Relaxed surfaces of Ce4Si3S12 (R3c)

Miller indices refer to the conventional cell with roughly a = 19.2 Å, c = 8.0 Å. A slab's termination, or an adsorbate's site, needn't be the most stable one. Unless it was free, the lattice is the bulk crystal's, which may come from another functional.

A (21-31) slab (24 Ce, 72 S and 18 Si atoms, net moment 24 μB), relaxed in r2SCAN with the first 47 atoms held:
114
Lattice="11.4571 0 0 2.9252 15.1581 0 0 0 30.1899" pbc="T T F"
S 2.32 0.055 12.106
Ce 2.919 2.895 12.129
S 8.141 13.292 12.196
Si 0.192 0.086 12.478
S 3.919 7.959 12.751
S 5.067 11.854 12.836
Si 5.52 6.615 13.047
Si 6.454 1.497 13.127
S 10.827 15.109 13.068
S 10.795 11.43 13.349
S 7.566 3.28 13.375
Si 12.576 10.29 13.411
S 4.493 4.81 13.638
S 10.184 5.469 13.812
Ce 9.128 8.338 13.808
S 12 8.397 14.278
S 4.854 1.461 14.502
Ce 6.29 13.985 14.529
S 1.477 3.043 14.642
Ce 1.984 5.901 14.609
S 2.925 15.092 14.579
Ce 10.063 2.571 14.674
S 6.631 7.198 14.75
Ce 5.151 9.786 14.871
S 2.413 11.075 14.882
Ce 12.019 13.497 15.121
S 7.868 10.644 15.206
Ce 6.085 3.89 15.894
S 3.558 7.746 16.202
S 8.654 13.756 16.198
S 8.385 0.955 16.35
S 5.098 12.276 16.501
Si 2.054 2.551 16.665
S 8.803 4.381 16.673
Si 8.846 11.722 16.745
S 9.249 8.042 16.817
S 10.974 11.351 16.786
S 2.657 0.531 16.865
S 11.908 6.066 17.067
Ce 12.507 8.906 17.09
S 3.347 4.145 17.157
Si 9.781 6.096 17.439
S 13.508 13.97 17.712
S 11.73 2.706 17.797
S 6.032 5.962 18.029
Si 3.651 12.626 18.008
Si 4.585 7.508 18.088
S 2.974 5.344 7.504
S 5.658 2.857 7.864
S 7.532 6.46 8.069
S 12.319 8.513 8.329
S 9.087 14.483 8.545
Si 3.848 3.943 8.672
S 12.599 12.04 8.745
S 3.874 14.478 8.852
Si 6.438 1.288 9.158
Ce 11.235 1.858 9.157
S 2.573 2.285 9.24
S 4.683 9.194 9.24
Si 11.819 10.182 9.398
S 8.438 1.682 9.483
Ce 7.458 8.626 9.578
S 6.536 11.852 9.619
Ce 6.471 14.661 9.686
Ce 7.404 4.52 9.764
Ce 2.892 7.273 9.84
S 9.803 10.665 9.763
Ce 3.641 11.731 10.048
S 10.248 4.513 10.096
S 4.519 4.79 10.469
Ce 10.777 13.115 10.833
S 5.412 1.535 11.137
S 10.228 7.716 11.248
S 13.171 9.883 11.335
S 7.076 6.544 11.626
Si 6.871 11.687 11.721
S 13.506 13.593 11.723
S 1.478 5.46 11.798
Si 10.786 5.765 11.751
S 11.153 2.045 11.891
S 7.294 9.698 12.203
S 5.788 9.256 18.147
S 5.849 2.221 18.324
Si 7.681 1.149 18.352
S 2.815 10.716 18.505
Ce 7.185 14.326 18.706
S 8.115 11.424 18.806
S 10.165 14.306 19.038
S 3.017 7.478 19.513
Ce 8.2 8.426 19.544
S 9.562 5.892 19.562
Ce 1.198 4.817 19.709
S 11.161 9.281 19.695
Ce 12.154 12.148 19.729
S 4.683 13.167 19.773
S 8.817 2.019 19.896
Ce 11.563 0.806 20.006
Ce 6.875 4.586 20.258
S 3.023 1.169 20.421
Ce 4.644 9.622 20.686
S 3.949 4.58 20.881
Si 4.271 2.6 21.12
S 6.338 7.222 21.159
Si 12.48 8.587 21.184
Si 8.422 11.961 21.186
S 11.709 3.064 21.406
S 7.635 13.843 21.523
S 12.979 14.127 21.536
S 7.349 10.255 21.71
Ce 10.434 14.99 21.693
S 10.363 12.033 21.925
S 12.249 6.775 21.992
S 2.095 10.172 21.95
S 5.998 2.32 22.2

A (31-42) slab (32 Ce, 96 S and 24 Si atoms, net moment 32 μB), relaxed in r2SCAN with the first 58 atoms held:
152
Lattice="11.4571 0 0 -3.7377 24.8063 0 0 0 27.7717" pbc="T T F"
S -0.512 7.481 11.792
S 7.566 14.996 11.788
Si 6.848 23.579 11.834
S 4.943 6.994 12.023
Ce 3.365 10.403 12.028
Si 5.52 18.33 12.133
S 3.919 19.706 12.112
S 5.877 0.564 12.208
S 0 11.477 12.299
S 0.633 3.955 12.42
S 4.493 16.442 12.352
Ce 9.093 9.806 12.51
S 4.854 12.989 12.528
S 0.422 0.235 12.635
S -1.273 17.053 12.654
S 8.983 2.136 12.931
Ce -1.395 14.042 12.919
S 1.477 14.511 12.982
S 5.067 23.504 12.974
S 6.324 4.122 13.081
Ce -2.329 19.866 13.223
Si 1.119 21.857 13.225
Si 6.855 2.091 13.301
S -0.662 22.987 13.392
Ce 9.582 4.914 13.521
Ce 1.984 17.317 13.521
S 2.173 8.333 13.619
S 5.728 9.845 13.617
S 8.049 7.37 13.713
Si 5.921 7.742 13.746
S 0.542 19.829 13.696
S 3.107 1.842 13.853
S 6.631 18.56 13.919
Si 1.66 3.344 14.219
S 8.385 12.123 14.238
Ce 6.085 15.09 14.377
Ce 5.151 21.072 14.555
S 2.657 11.605 14.657
S 2.772 5.042 14.82
S 2.413 22.333 14.823
Si 2.054 13.624 14.866
Ce 10.028 0.448 15.059
S -0.875 9.751 15.144
S 7.868 21.846 15.054
Si 0.726 8.375 15.165
S 8.803 15.415 15.239
S 6.663 1.522 15.33
S -0.302 6.488 15.383
S 3.558 18.807 15.451
Ce 0.562 24.658 15.541
S 0.06 3.034 15.56
S 5.39 7.099 15.685
S 3.347 15.087 15.667
Ce 5.268 4.087 15.95
S 8.14 4.556 16.014
S 0.273 13.55 16.006
S 0.451 16.988 15.963
S -2.208 18.974 16.112
S 0.995 20.948 7.992
S 9.859 7.461 8.176
S 5.249 6.442 8.625
Ce 8.216 9.817 8.665
S 4.144 16.953 8.751
S 4.869 21.452 8.884
S 1.213 24.396 8.939
S -1.98 16.861 9.003
S 1.448 1.554 9.075
S 1.094 5.083 9.088
S -0.725 10.676 9.092
S 5.512 13.68 9.269
Ce 6.773 16.167 9.285
Si 0.462 22.446 9.296
Ce 3.001 19.481 9.409
Ce 7.588 21.104 9.356
S 7.799 2.002 9.516
Si 2.131 3.432 9.504
S 5.401 9.922 9.644
S -1.569 22.909 9.684
Si 4.61 8.017 9.812
S 6.589 24.145 9.813
S 2.372 12.04 9.853
S 2.548 8.341 9.998
S -0.214 14.153 10.123
Ce 6.435 4.453 10.231
Si 9.62 7.026 10.169
Ce 3.713 23.986 10.177
Si 0.276 12.113 10.283
Ce 2.78 14.827 10.316
Ce 10.381 2.259 10.43
S 1.232 17.441 10.545
S 9.175 4.926 10.581
Si -0.948 17.715 10.632
S 6.902 18.573 10.574
S -1.359 19.809 10.584
S 3.775 3.398 10.739
S 7.84 8.079 10.673
S 8.041 11.876 10.797
Si 6.428 13.243 11.127
S 1.78 21.873 11.122
Ce 3.147 0.347 11.27
Ce 2.127 6.23 11.762
S 7.251 21.514 11.971
Ce 4.241 9.954 16.238
Si 7.714 11.854 16.2
S 5.877 12.917 16.326
Si -1.662 16.894 16.384
S 7.162 9.816 16.575
S -0.517 22.197 16.612
S -2.826 24.687 16.618
Si -2.613 22.593 16.748
Ce 8.837 7.384 16.751
S 5.038 23.262 16.836
Ce 1.032 19.656 16.86
S 1.78 8.584 16.995
S 6.035 16.716 16.992
S 3.317 2.264 17.317
Si 4.5 18.208 17.309
Ce 1.194 5.015 17.398
S 9.523 1.806 17.669
Ce 0.211 11.186 17.742
S 8.91 12.414 17.845
S 5.662 19.889 17.812
Si 8.58 3.731 17.923
S 3.093 11.966 18.003
Ce 1.668 15.027 18.052
S 1.808 24.546 18.162
S 3.956 5.645 18.408
Ce 6.913 14.47 18.442
S -2.016 16.379 18.431
Si 3.487 23.249 18.401
S 2.82 17.783 18.504
S 6.665 3.523 18.631
S 10.006 5.204 18.584
Ce 8.264 19.019 18.59
S 2.526 21.357 18.672
S -3.166 21.98 18.71
Si 5.17 7.242 18.751
S 10.009 9.088 18.772
Ce 6.812 24.464 18.949
Si 2.336 1.945 19.097
S 4.548 9.159 19.093
S 7.174 7.082 19.173
Ce 7.538 9.99 19.312
S -0.531 19.783 19.254
Ce 0.021 22.494 19.309
S 0.345 13.246 19.494
S 4.196 14.863 19.497
Si 4.08 12.772 19.732
S 1.24 3.459 19.835
S 2.103 0.121 20.015
S 6.132 12.299 20.188
S 4.522 23.701 20.175

A (41-50) slab (24 Ce, 72 S and 18 Si atoms, net moment 20 μB), relaxed in r2SCAN with the first 42 atoms held:
114
Lattice="8.0147 0 0 2.6716 29.477 0 0 0 26.5001" pbc="T T F"
S 5.313 24.606 11.311
S 7.374 27.715 11.437
S 3.367 27.821 11.416
S 3.367 9.973 11.598
S 7.374 10.044 11.68
S 5.254 20.616 11.778
S 9.32 25.051 11.825
S 5.347 3.677 12.128
Si 8.123 12.029 12.084
S 6.59 13.491 12.06
Ce 3.701 12.794 12.231
Si 1.444 0.155 12.327
S 7.374 6.457 12.275
S 3.367 6.421 12.377
Ce 2.365 20.348 12.444
Ce 5.037 0.846 12.684
S 9.261 15.59 12.746
Ce 1.363 8.422 13.013
Ce 5.37 8.422 13.013
S 8.019 22.088 12.993
Si 8.123 26.372 12.954
S 7.926 1.288 13.25
Si 6.787 20.384 13.222
Ce 6.373 16.086 13.264
S 7.985 18.647 13.292
S 3.977 17.98 13.42
Si 4.115 4.728 13.49
Ce 3.701 25.863 13.543
S 1.306 11.712 13.793
Ce 7.709 4.072 13.909
S 5.347 28.977 13.917
S 2.582 3.362 14.01
Si 2.779 16.342 14
S 4.011 23.027 14.077
S 6.59 25.662 14.232
S 9.355 27.57 14.188
S 5.313 11.489 14.435
S 4.011 14.674 14.42
S 5.313 5.657 14.958
S 7.374 8.766 15.084
S 3.367 8.872 15.063
S 6.038 20.501 15.245
S 4.754 17.492 7.767
S 7.312 28.849 7.755
S 3.459 28.897 8.046
S 3.624 2.835 8.223
S 2.351 9.916 8.181
Si 5.16 1.33 8.311
S 7.07 14.846 8.339
S 5.406 22.641 8.46
S 3.346 25.396 8.608
S 7.53 25.549 8.612
S 7.559 20.392 8.797
Ce 0.784 2.011 8.94
S 6.712 4.777 9.015
Ce 7.673 9.562 8.964
S 5.408 11.282 9.037
Si 5.636 16.145 9.093
Ce 4.742 19.944 9.169
Si 8.269 18.531 9.333
Ce 5.403 27.258 9.345
Ce 9.39 27.471 9.317
S 5.171 7.954 9.507
Si 3.999 9.786 9.465
S 1.272 7.19 9.571
Si 4.096 23.754 9.716
Ce 3.983 5.25 9.868
Ce 9.255 15.495 9.953
S 6.341 1.088 10.106
S 2.589 22.234 10.142
Ce 7.641 23.275 10.193
S 2.159 18.414 10.256
Si 8.089 5.646 10.354
S 4.155 15.263 10.444
S 1.389 12.612 10.465
S 6.768 17.401 10.565
S 2.654 1.016 10.847
S 1.358 4.051 10.92
S 5.36 1.823 15.353
S 1.165 6.114 15.357
S 2.001 20.599 15.37
Si 2.864 22.546 15.802
S 9.348 24.086 15.784
S 1.968 17.034 15.861
S 6.255 17.101 15.893
Si 4.133 10.681 16.043
S 7.685 14.118 16.031
Ce 6.483 23.113 16.061
Ce 7.635 11.27 16.236
Si 7.12 1.448 16.349
Ce 2.647 1.824 16.407
Ce 4.09 18.97 16.438
S 3.893 26.066 16.548
S 8.14 3.171 16.696
Si 8.007 7.363 16.699
Ce 9.023 26.672 16.746
S 2.461 11.811 16.818
Ce 3.581 6.529 17.07
Ce 2.357 14.634 17.211
Ce 7.788 19.201 17.164
Si 5.707 26.735 17.216
S 6.622 28.551 17.246
S 10.55 29.245 17.17
Si 6.715 15.538 17.342
S 4.087 22.267 17.455
S 5.418 10.344 17.637
S 3.382 3.916 17.745
S 6.363 6.665 17.754
S 1.413 8.252 17.94
S 7.824 21.71 17.864
S 6.856 25.285 18.096
S 4.939 14.902 18.242
S 5.567 19.042 18.534
S 8.269 16.248 18.595

A (11-20) slab with N added as an adsorbate (8 Ce, 1 N, 24 S and 6 Si atoms, net moment 7 μB), relaxed in RPBE with the first 24 atoms held:
39
Lattice="8.1071 0 0 2.7024 11.3505 0 0 0 26.0243" pbc="T T F"
S 7.976 11.302 6.499
S 8.388 1.404 6.783
Ce 2.668 0.141 7.482
Si 6.962 0.168 7.766
S 3.829 3.013 7.898
S 2.653 9.742 8.343
S 6.82 9.286 8.897
S 4.269 6.69 8.998
S 9.016 4.603 9.184
Si 2.508 3.21 9.53
Ce 5.984 4.072 9.728
S 6.338 1.077 9.785
Ce 9.643 7.468 9.791
S 1.867 1.141 9.983
Si 5.595 7.992 10.046
S 6.839 6.599 11.127
S 3.692 3.475 11.331
Ce 4.109 0.137 11.553
S 4.817 9.314 11.636
S 8.871 9.314 11.889
Ce 0.056 0.137 11.971
S 7.745 3.475 12.193
S 2.785 6.599 12.397
Si 9.648 7.992 13.479
S 5.84 1.219 13.434
S 2.189 1.053 13.629
Ce 5.602 7.266 13.752
Si 6.536 3.329 13.926
N 5.218 4.538 13.992
Ce 2.863 3.927 14.094
S 8.27 6.856 14.602
S 2.686 9.446 14.552
S 6.708 9.956 15.406
S 4.772 5.306 15.53
Si 2.752 0.319 15.694
S 7.613 2.97 15.689
Ce 6.537 0.326 15.945
S 3.999 1.941 16.328
S 1.05 0.091 16.954

A (11-20) slab with N added as an adsorbate (8 Ce, 1 N, 24 S and 6 Si atoms, net moment 7 μB), relaxed in RPBE with the first 24 atoms held:
39
Lattice="8.1071 0 0 2.7024 11.3505 0 0 0 26.0243" pbc="T T F"
S 7.976 11.302 6.499
S 8.388 1.404 6.783
Ce 2.668 0.141 7.482
Si 6.962 0.168 7.766
S 3.829 3.013 7.898
S 2.653 9.742 8.343
S 6.82 9.286 8.897
S 4.269 6.69 8.998
S 9.016 4.603 9.184
Si 2.508 3.21 9.53
Ce 5.984 4.072 9.728
S 6.338 1.077 9.785
Ce 9.643 7.468 9.791
S 1.867 1.141 9.983
Si 5.595 7.992 10.046
S 6.839 6.599 11.127
S 3.692 3.475 11.331
Ce 4.109 0.137 11.553
S 4.817 9.314 11.636
S 8.871 9.314 11.889
Ce 0.056 0.137 11.971
S 7.745 3.475 12.193
S 2.785 6.599 12.397
Si 9.648 7.992 13.479
S 5.968 1.08 13.613
S 2.316 1.109 13.712
Ce 5.539 7.43 13.714
Ce 1.937 4.108 13.78
Si 6.552 3.167 13.985
S 4.941 4.539 14.362
S 8.338 6.671 14.515
S 2.787 9.289 14.606
S 6.495 9.613 15.114
S 7.902 3.1 15.625
Si 2.926 0.139 15.688
Ce 7.165 0.263 16.172
N 1.319 0.124 16.433
S 4.389 1.174 16.789
S 3.61 11.049 18.024

A (11-20) slab with N added as an adsorbate (8 Ce, 1 N, 24 S and 6 Si atoms, net moment 7 μB), relaxed in RPBE with the first 24 atoms held:
39
Lattice="8.1071 0 0 2.7024 11.3505 0 0 0 26.0243" pbc="T T F"
S 7.976 11.302 6.499
S 8.388 1.404 6.783
Ce 2.668 0.141 7.482
Si 6.962 0.168 7.766
S 3.829 3.013 7.898
S 2.653 9.742 8.343
S 6.82 9.286 8.897
S 4.269 6.69 8.998
S 9.016 4.603 9.184
Si 2.508 3.21 9.53
Ce 5.984 4.072 9.728
S 6.338 1.077 9.785
Ce 9.643 7.468 9.791
S 1.867 1.141 9.983
Si 5.595 7.992 10.046
S 6.839 6.599 11.127
S 3.692 3.475 11.331
Ce 4.109 0.137 11.553
S 4.817 9.314 11.636
S 8.871 9.314 11.889
Ce 0.056 0.137 11.971
S 7.745 3.475 12.193
S 2.785 6.599 12.397
Si 9.648 7.992 13.479
S 5.96 1.07 13.6
S 2.358 1.02 13.765
Ce 5.38 7.115 13.848
Ce 2.131 4.269 13.907
Si 6.782 3.06 14.05
N 4.168 5.235 14.433
S 8.367 6.646 14.515
S 2.788 9.273 14.618
S 6.611 9.496 15.127
S 5.501 4.507 15.18
S 8.096 2.813 15.678
Si 5.666 11.32 15.712
Ce 6.896 0.074 16.069
S 4.438 1.112 16.773
S 4.014 11.172 17.072

A (11-20) slab with N added as an adsorbate (8 Ce, 1 N, 24 S and 6 Si atoms, net moment 9 μB), relaxed in RPBE with the first 24 atoms held:
39
Lattice="8.1071 0 0 2.7024 11.3505 0 0 0 26.0243" pbc="T T F"
S 7.976 11.302 6.499
S 8.388 1.404 6.783
Ce 2.668 0.141 7.482
Si 6.962 0.168 7.766
S 3.829 3.013 7.898
S 2.653 9.742 8.343
S 6.82 9.286 8.897
S 4.269 6.69 8.998
S 9.016 4.603 9.184
Si 2.508 3.21 9.53
Ce 5.984 4.072 9.728
S 6.338 1.077 9.785
Ce 9.643 7.468 9.791
S 1.867 1.141 9.983
Si 5.595 7.992 10.046
S 6.839 6.599 11.127
S 3.692 3.475 11.331
Ce 4.109 0.137 11.553
S 4.817 9.314 11.636
S 8.871 9.314 11.889
Ce 0.056 0.137 11.971
S 7.745 3.475 12.193
S 2.785 6.599 12.397
Si 9.648 7.992 13.479
S 2.296 1.115 13.728
S 5.998 1.109 13.712
Ce 5.549 7.345 13.667
Ce 1.921 4.119 13.836
Si 6.679 3.19 14.031
S 5.081 4.536 14.515
S 8.298 6.749 14.564
S 2.707 9.262 14.701
N 8.053 3.225 15.132
S 6.321 9.701 15.501
Si 2.763 0.312 15.714
Ce 8.874 11.047 16.11
S 8.144 2.563 16.636
S 0.789 0.425 16.774
S 4.103 1.459 16.844

A (11-20) slab with N added as an adsorbate (8 Ce, 1 N, 24 S and 6 Si atoms, net moment 7 μB), relaxed in RPBE with the first 24 atoms held:
39
Lattice="8.1071 0 0 2.7024 11.3505 0 0 0 26.0243" pbc="T T F"
S 7.976 11.302 6.499
S 8.388 1.404 6.783
Ce 2.668 0.141 7.482
Si 6.962 0.168 7.766
S 3.829 3.013 7.898
S 2.653 9.742 8.343
S 6.82 9.286 8.897
S 4.269 6.69 8.998
S 9.016 4.603 9.184
Si 2.508 3.21 9.53
Ce 5.984 4.072 9.728
S 6.338 1.077 9.785
Ce 9.643 7.468 9.791
S 1.867 1.141 9.983
Si 5.595 7.992 10.046
S 6.839 6.599 11.127
S 3.692 3.475 11.331
Ce 4.109 0.137 11.553
S 4.817 9.314 11.636
S 8.871 9.314 11.889
Ce 0.056 0.137 11.971
S 7.745 3.475 12.193
S 2.785 6.599 12.397
Si 9.648 7.992 13.479
S 5.991 1.111 13.633
Ce 5.509 7.37 13.688
S 2.233 1.071 13.756
Ce 1.888 4.123 13.822
Si 6.625 3.216 14.041
S 4.955 4.563 14.351
S 8.291 6.739 14.522
S 2.799 9.233 14.628
S 6.445 9.656 15.262
S 7.989 3.321 15.62
Si 2.85 0.23 15.74
Ce 8.969 10.939 16.113
S 4.296 1.398 16.74
N 10.692 11.21 17.016
S 1.421 0.326 17.399

A (11-20) slab (8 Ce, 24 S and 6 Si atoms, net moment 8 μB), relaxed in RPBE with the first 24 atoms held:
38
Lattice="8.1071 0 0 2.7024 11.3505 0 0 0 26.0243" pbc="T T F"
S 7.976 11.302 6.499
S 8.388 1.404 6.783
Ce 2.668 0.141 7.482
Si 6.962 0.168 7.766
S 3.829 3.013 7.898
S 2.653 9.742 8.343
S 6.82 9.286 8.897
S 4.269 6.69 8.998
S 9.016 4.603 9.184
Si 2.508 3.21 9.53
Ce 5.984 4.072 9.728
S 6.338 1.077 9.785
Ce 9.643 7.468 9.791
S 1.867 1.141 9.983
Si 5.595 7.992 10.046
S 6.839 6.599 11.127
S 3.692 3.475 11.331
Ce 4.109 0.137 11.553
S 4.817 9.314 11.636
S 8.871 9.314 11.889
Ce 0.056 0.137 11.971
S 7.745 3.475 12.193
S 2.785 6.599 12.397
Si 9.648 7.992 13.479
S 5.921 1.138 13.542
S 2.282 1.075 13.746
Ce 5.6 7.465 13.73
Ce 1.936 4.072 13.788
Si 6.56 3.205 13.991
S 4.964 4.598 14.34
S 8.33 6.684 14.529
S 2.765 9.289 14.627
S 6.701 9.736 15.167
S 7.879 3.011 15.628
Si 2.917 0.16 15.761
Ce 6.755 0.158 16.035
S 4.35 1.388 16.744
S 3.939 11.296 17.044

A (11-20) slab with H added as an adsorbate (8 Ce, 1 H, 24 S and 6 Si atoms, net moment 9 μB), relaxed in RPBE with the first 24 atoms held:
39
Lattice="8.1071 0 0 2.7024 11.3505 0 0 0 26.0243" pbc="T T F"
S 7.976 11.302 6.499
S 8.388 1.404 6.783
Ce 2.668 0.141 7.482
Si 6.962 0.168 7.766
S 3.829 3.013 7.898
S 2.653 9.742 8.343
S 6.82 9.286 8.897
S 4.269 6.69 8.998
S 9.016 4.603 9.184
Si 2.508 3.21 9.53
Ce 5.984 4.072 9.728
S 6.338 1.077 9.785
Ce 9.643 7.468 9.791
S 1.867 1.141 9.983
Si 5.595 7.992 10.046
S 6.839 6.599 11.127
S 3.692 3.475 11.331
Ce 4.109 0.137 11.553
S 4.817 9.314 11.636
S 8.871 9.314 11.889
Ce 0.056 0.137 11.971
S 7.745 3.475 12.193
S 2.785 6.599 12.397
Si 9.648 7.992 13.479
S 5.889 1.166 13.537
Ce 5.623 7.4 13.667
S 2.275 1.042 13.816
Ce 1.954 4.106 13.781
Si 6.578 3.21 14.001
S 4.989 4.604 14.38
S 8.35 6.699 14.571
S 2.734 9.33 14.643
S 6.782 9.749 15.323
Si 3.017 0.2 15.711
S 7.86 2.956 15.666
Ce 6.54 0.119 16.001
S 4.221 1.521 16.813
S 4 11.108 17.137
H 1.515 0.904 17.826

A (11-20) slab with H added as an adsorbate (8 Ce, 1 H, 24 S and 6 Si atoms, net moment 9 μB), relaxed in RPBE with the first 24 atoms held:
39
Lattice="8.1071 0 0 2.7024 11.3505 0 0 0 26.0243" pbc="T T F"
S 7.976 11.302 6.499
S 8.388 1.404 6.783
Ce 2.668 0.141 7.482
Si 6.962 0.168 7.766
S 3.829 3.013 7.898
S 2.653 9.742 8.343
S 6.82 9.286 8.897
S 4.269 6.69 8.998
S 9.016 4.603 9.184
Si 2.508 3.21 9.53
Ce 5.984 4.072 9.728
S 6.338 1.077 9.785
Ce 9.643 7.468 9.791
S 1.867 1.141 9.983
Si 5.595 7.992 10.046
S 6.839 6.599 11.127
S 3.692 3.475 11.331
Ce 4.109 0.137 11.553
S 4.817 9.314 11.636
S 8.871 9.314 11.889
Ce 0.056 0.137 11.971
S 7.745 3.475 12.193
S 2.785 6.599 12.397
Si 9.648 7.992 13.479
S 5.896 1.149 13.622
Ce 5.602 7.443 13.706
S 2.266 1.048 13.846
Ce 1.943 4.14 13.771
Si 6.582 3.209 13.999
S 4.984 4.588 14.392
S 8.348 6.703 14.569
S 2.808 9.256 14.64
S 6.759 9.728 15.328
Si 2.849 0.072 15.74
S 7.885 3.007 15.663
Ce 6.958 0.148 16.008
S 4.268 1.542 16.737
S 4.05 11.241 17.212
H 3.913 1.104 17.97
